Relaxed structures: F-43m ZnS(110) on R-3m KNdS2(0001)

6 cells of ZnS(110) on 8 of KNdS2(0001), with [1-10] along [1-100]; the film is strained by +3.6% and −4.9% in the plane and −0.3% along its normal. The learned potential PET-MAD placed the film on the substrate, for up to three pairs of terminations. DFT then relaxed up to 6 Å on each side of the interface, with the rest of the substrate held and the rest of the film rigid, and the same atoms of each slab alone.

The interface (24 K, 24 Nd, 108 S and 60 Zn atoms), relaxed in r2SCAN+rVV10:
216
Lattice="-6.2582 -3.6132 0 8.3442 -14.4526 0 0 0 56" pbc="T T F"
K 4.143 -14.469 7.318
K 2.056 -10.856 7.318
K -0.03 -7.243 7.318
K -2.116 -3.63 7.318
S 6.231 -15.671 9.093
S 4.145 -12.057 9.093
S 2.059 -8.444 9.093
S -0.027 -4.831 9.093
S 2.103 -15.645 9.157
S 0.016 -12.032 9.157
S -2.07 -8.419 9.157
S -4.156 -4.806 9.157
Nd 6.271 -13.24 10.67
Nd 4.185 -9.627 10.67
Nd 2.099 -6.014 10.67
Nd 0.013 -2.401 10.67
Nd 4.155 -16.869 10.751
Nd 2.069 -13.256 10.751
Nd -0.017 -9.642 10.751
Nd -2.103 -6.029 10.751
S 4.194 -14.437 12.303
S 6.234 -10.852 12.299
S 2.108 -10.824 12.303
S 0.022 -7.211 12.303
S 4.148 -7.239 12.299
S -2.064 -3.598 12.303
S 2.062 -3.626 12.299
S -0.024 -0.013 12.299
K 2.086 -15.657 14.375
K 0 -12.044 14.375
K 4.172 -12.044 14.375
K -2.086 -8.431 14.375
K 2.086 -8.431 14.375
K -4.172 -4.818 14.375
K 0 -4.818 14.375
K -2.086 -1.204 14.375
S 2.086 -13.248 16.483
S 6.258 -13.248 16.483
S 0 -9.635 16.483
S 4.172 -9.635 16.483
S -2.086 -6.022 16.483
S 2.086 -6.022 16.483
S -4.172 -2.409 16.483
S 0 -2.409 16.483
Nd 4.172 -14.453 18.02
Nd 2.086 -10.839 18.02
Nd 6.258 -10.839 18.02
Nd 0 -7.226 18.02
Nd 4.172 -7.226 18.02
Nd -2.086 -3.613 18.02
Nd 2.086 -3.613 18.02
Nd 0 0 18.02
S 2.086 -15.657 19.557
S 0 -12.044 19.557
S 4.172 -12.044 19.557
S -2.086 -8.431 19.557
S 2.086 -8.431 19.557
S -4.172 -4.818 19.557
S 0 -4.818 19.557
S -2.086 -1.204 19.557
K 2.086 -13.248 21.665
K 6.258 -13.248 21.665
K 0 -9.635 21.665
K 4.172 -9.635 21.665
K -2.086 -6.022 21.665
K 2.086 -6.022 21.665
K -4.172 -2.409 21.665
K 0 -2.409 21.665
S 4.162 -14.47 23.777
S 0.034 -14.441 23.773
S -2.068 -10.816 23.774
S 2.074 -10.841 23.762
S -4.154 -7.207 23.799
S -0.019 -7.226 23.779
S -6.225 -3.606 23.8
S -2.105 -3.627 23.793
Nd -0.017 -12.05 25.329
Nd 4.201 -12.029 25.27
Nd 2.109 -8.411 25.276
Nd 0.02 -4.802 25.308
Nd -2.059 -1.195 25.307
Nd 2.077 -15.669 25.359
Nd -2.107 -8.434 25.354
Nd -4.186 -4.827 25.385
S 6.251 -13.242 26.816
S 0.019 -9.619 26.849
S 4.171 -9.636 26.816
S 2.1 -13.217 26.856
S -2.051 -6.023 26.9
S 2.079 -6.032 26.857
S -4.139 -2.396 26.917
S -0.013 -2.416 26.857
K 4.186 -14.376 28.616
K 2.102 -10.785 28.588
K 0.051 -7.259 28.657
K -2.025 -3.639 28.708
S 0.059 -10.781 31.335
S 3.146 -8.998 31.332
S -2.729 -5.965 31.31
S 0.361 -4.178 31.307
S 2.834 -15.611 31.355
S 5.945 -13.819 31.352
Zn 1.856 -17.55 31.835
Zn -0.939 -12.716 31.819
Zn -3.724 -7.903 31.791
Zn 4.964 -15.712 32.001
Zn 2.174 -10.877 32.045
Zn -0.615 -6.053 32.011
Zn 2.186 -14.543 33.285
Zn 5.347 -12.722 33.284
Zn -0.598 -9.722 33.272
S -2.881 -9.35 33.341
Zn 2.559 -7.9 33.27
Zn -3.368 -4.922 33.267
Zn -0.215 -3.099 33.265
S -0.095 -14.173 33.355
S 3.056 -12.4 33.432
S 0.266 -7.573 33.411
S -5.649 -4.554 33.361
S -2.506 -2.773 33.412
S 2.859 -15.68 35.241
S 5.999 -13.868 35.241
S 0.072 -10.855 35.236
S 3.213 -9.041 35.235
S -2.704 -6.043 35.238
S 0.434 -4.231 35.235
Zn 2.026 -17.838 35.272
Zn 5.147 -16.017 35.292
Zn -0.759 -13.015 35.272
Zn 2.36 -11.189 35.304
Zn -3.538 -8.201 35.269
Zn -0.418 -6.377 35.299
Zn 2.202 -14.526 37.149
S -0.081 -14.186 37.149
Zn 5.331 -12.719 37.149
S 3.049 -12.38 37.149
Zn -0.579 -9.708 37.149
S -2.862 -9.369 37.149
Zn 2.55 -7.902 37.149
S 0.267 -7.562 37.149
Zn -3.361 -4.891 37.149
S -5.643 -4.551 37.149
Zn -0.232 -3.084 37.149
S -2.514 -2.745 37.149
Zn 2.028 -17.838 39.042
Zn 5.157 -16.031 39.042
S 2.875 -15.692 39.042
S 6.004 -13.885 39.042
Zn -0.753 -13.021 39.042
Zn 2.376 -11.214 39.042
S 0.093 -10.874 39.042
S 3.222 -9.068 39.042
Zn -3.535 -8.203 39.042
Zn -0.406 -6.396 39.042
S -2.688 -6.057 39.042
S 0.441 -4.25 39.042
Zn 2.202 -14.526 40.934
S -0.081 -14.186 40.934
Zn 5.331 -12.719 40.934
S 3.049 -12.38 40.934
Zn -0.579 -9.708 40.934
S -2.862 -9.369 40.934
Zn 2.55 -7.902 40.934
S 0.267 -7.562 40.934
Zn -3.361 -4.891 40.934
S -5.643 -4.551 40.934
Zn -0.232 -3.084 40.934
S -2.514 -2.745 40.934
Zn 2.028 -17.838 42.827
Zn 5.157 -16.031 42.827
S 2.875 -15.692 42.827
S 6.004 -13.885 42.827
Zn -0.753 -13.021 42.827
Zn 2.376 -11.214 42.827
S 0.093 -10.874 42.827
S 3.222 -9.068 42.827
Zn -3.535 -8.203 42.827
Zn -0.406 -6.396 42.827
S -2.688 -6.057 42.827
S 0.441 -4.25 42.827
Zn 2.196 -14.519 44.687
S -0.091 -14.172 44.738
Zn 5.325 -12.712 44.687
S 3.038 -12.365 44.738
Zn -0.585 -9.701 44.687
S -2.872 -9.354 44.738
Zn 2.544 -7.894 44.687
S 0.257 -7.548 44.738
Zn -3.367 -4.884 44.687
S -5.654 -4.537 44.738
Zn -0.238 -3.077 44.687
S -2.525 -2.73 44.738
S 2.874 -15.698 46.581
S 6.003 -13.892 46.581
S 0.092 -10.881 46.581
S 3.222 -9.074 46.581
S -2.689 -6.063 46.581
S 0.44 -4.257 46.581
Zn 2.032 -17.852 46.702
Zn 5.161 -16.046 46.702
Zn -0.749 -13.034 46.702
Zn 2.38 -11.228 46.702
Zn -3.531 -8.217 46.702
Zn -0.402 -6.41 46.702
Zn 2.006 -14.202 48.028
Zn 5.135 -12.395 48.028
Zn -0.775 -9.384 48.028
Zn 2.354 -7.577 48.028
Zn -3.557 -4.566 48.028
Zn -0.428 -2.76 48.028
S -0.13 -14.114 48.632
S 2.999 -12.307 48.632
S -2.911 -9.297 48.632
S 0.218 -7.49 48.632
S -5.693 -4.479 48.632
S -2.564 -2.673 48.632

The strained slab of F-43m ZnS(110) alone (60 S and 60 Zn atoms), relaxed in r2SCAN+rVV10:
120
Lattice="-6.2582 -3.6132 0 8.3442 -14.4526 0 0 0 30.72" pbc="T T F"
S 2.836 -15.606 6.706
S 5.965 -13.8 6.706
S 0.055 -10.788 6.707
S 3.184 -8.982 6.706
S -2.726 -5.971 6.707
S 0.403 -4.164 6.706
Zn 1.848 -17.508 7.308
Zn 4.977 -15.701 7.309
Zn -0.933 -12.69 7.309
Zn 2.196 -10.884 7.309
Zn -3.715 -7.872 7.309
Zn -0.585 -6.066 7.309
Zn 2.217 -14.53 8.643
Zn 5.346 -12.723 8.643
Zn -0.565 -9.712 8.644
Zn 2.564 -7.906 8.643
Zn -3.346 -4.895 8.644
Zn -0.217 -3.088 8.643
S -0.069 -14.185 8.764
S 3.06 -12.378 8.764
S -2.85 -9.367 8.764
S 0.279 -7.56 8.764
S -5.632 -4.549 8.764
S -2.503 -2.743 8.764
S 2.876 -15.668 10.609
S 6.005 -13.861 10.609
S 0.095 -10.851 10.609
S 3.224 -9.044 10.609
S -2.686 -6.033 10.609
S 0.443 -4.226 10.609
Zn 2.034 -17.821 10.66
Zn 5.163 -16.015 10.66
Zn -0.748 -13.004 10.66
Zn 2.381 -11.197 10.66
Zn -3.529 -8.186 10.66
Zn -0.4 -6.38 10.66
Zn 2.218 -14.522 12.523
S -0.065 -14.182 12.523
Zn 5.347 -12.715 12.523
S 3.065 -12.376 12.523
Zn -0.563 -9.704 12.523
S -2.846 -9.365 12.523
Zn 2.566 -7.898 12.523
S 0.283 -7.558 12.523
Zn -3.345 -4.887 12.523
S -5.627 -4.547 12.523
Zn -0.216 -3.08 12.523
S -2.498 -2.74 12.523
Zn 2.044 -17.834 14.415
Zn 5.173 -16.027 14.415
S 2.891 -15.688 14.415
S 6.02 -13.881 14.415
Zn -0.737 -13.016 14.415
Zn 2.392 -11.21 14.415
S 0.109 -10.87 14.415
S 3.238 -9.063 14.415
Zn -3.519 -8.199 14.415
Zn -0.39 -6.392 14.415
S -2.672 -6.052 14.415
S 0.457 -4.246 14.415
Zn 2.218 -14.522 16.308
S -0.065 -14.182 16.308
Zn 5.347 -12.715 16.308
S 3.065 -12.376 16.308
Zn -0.563 -9.704 16.308
S -2.846 -9.365 16.308
Zn 2.566 -7.898 16.308
S 0.283 -7.558 16.308
Zn -3.345 -4.887 16.308
S -5.627 -4.547 16.308
Zn -0.216 -3.08 16.308
S -2.498 -2.74 16.308
Zn 2.044 -17.834 18.2
Zn 5.173 -16.027 18.2
S 2.891 -15.688 18.2
S 6.02 -13.881 18.2
Zn -0.737 -13.016 18.2
Zn 2.392 -11.21 18.2
S 0.109 -10.87 18.2
S 3.238 -9.063 18.2
Zn -3.519 -8.199 18.2
Zn -0.39 -6.392 18.2
S -2.672 -6.052 18.2
S 0.457 -4.246 18.2
Zn 2.212 -14.514 20.061
S -0.075 -14.168 20.112
Zn 5.341 -12.708 20.061
S 3.054 -12.361 20.112
Zn -0.569 -9.697 20.061
S -2.856 -9.35 20.112
Zn 2.56 -7.89 20.061
S 0.273 -7.544 20.112
Zn -3.351 -4.879 20.061
S -5.638 -4.533 20.112
Zn -0.222 -3.073 20.061
S -2.509 -2.726 20.112
S 2.89 -15.694 21.955
S 6.019 -13.888 21.955
S 0.108 -10.877 21.955
S 3.238 -9.07 21.955
S -2.673 -6.059 21.955
S 0.456 -4.253 21.955
Zn 2.048 -17.848 22.075
Zn 5.177 -16.041 22.075
Zn -0.733 -13.03 22.075
Zn 2.396 -11.224 22.075
Zn -3.515 -8.213 22.075
Zn -0.385 -6.406 22.075
Zn 2.022 -14.197 23.401
Zn 5.151 -12.391 23.401
Zn -0.759 -9.38 23.401
Zn 2.37 -7.573 23.401
Zn -3.541 -4.562 23.401
Zn -0.412 -2.756 23.401
S -0.114 -14.11 24.006
S 3.015 -12.303 24.006
S -2.895 -9.293 24.006
S 0.234 -7.486 24.006
S -5.677 -4.475 24.006
S -2.548 -2.668 24.006
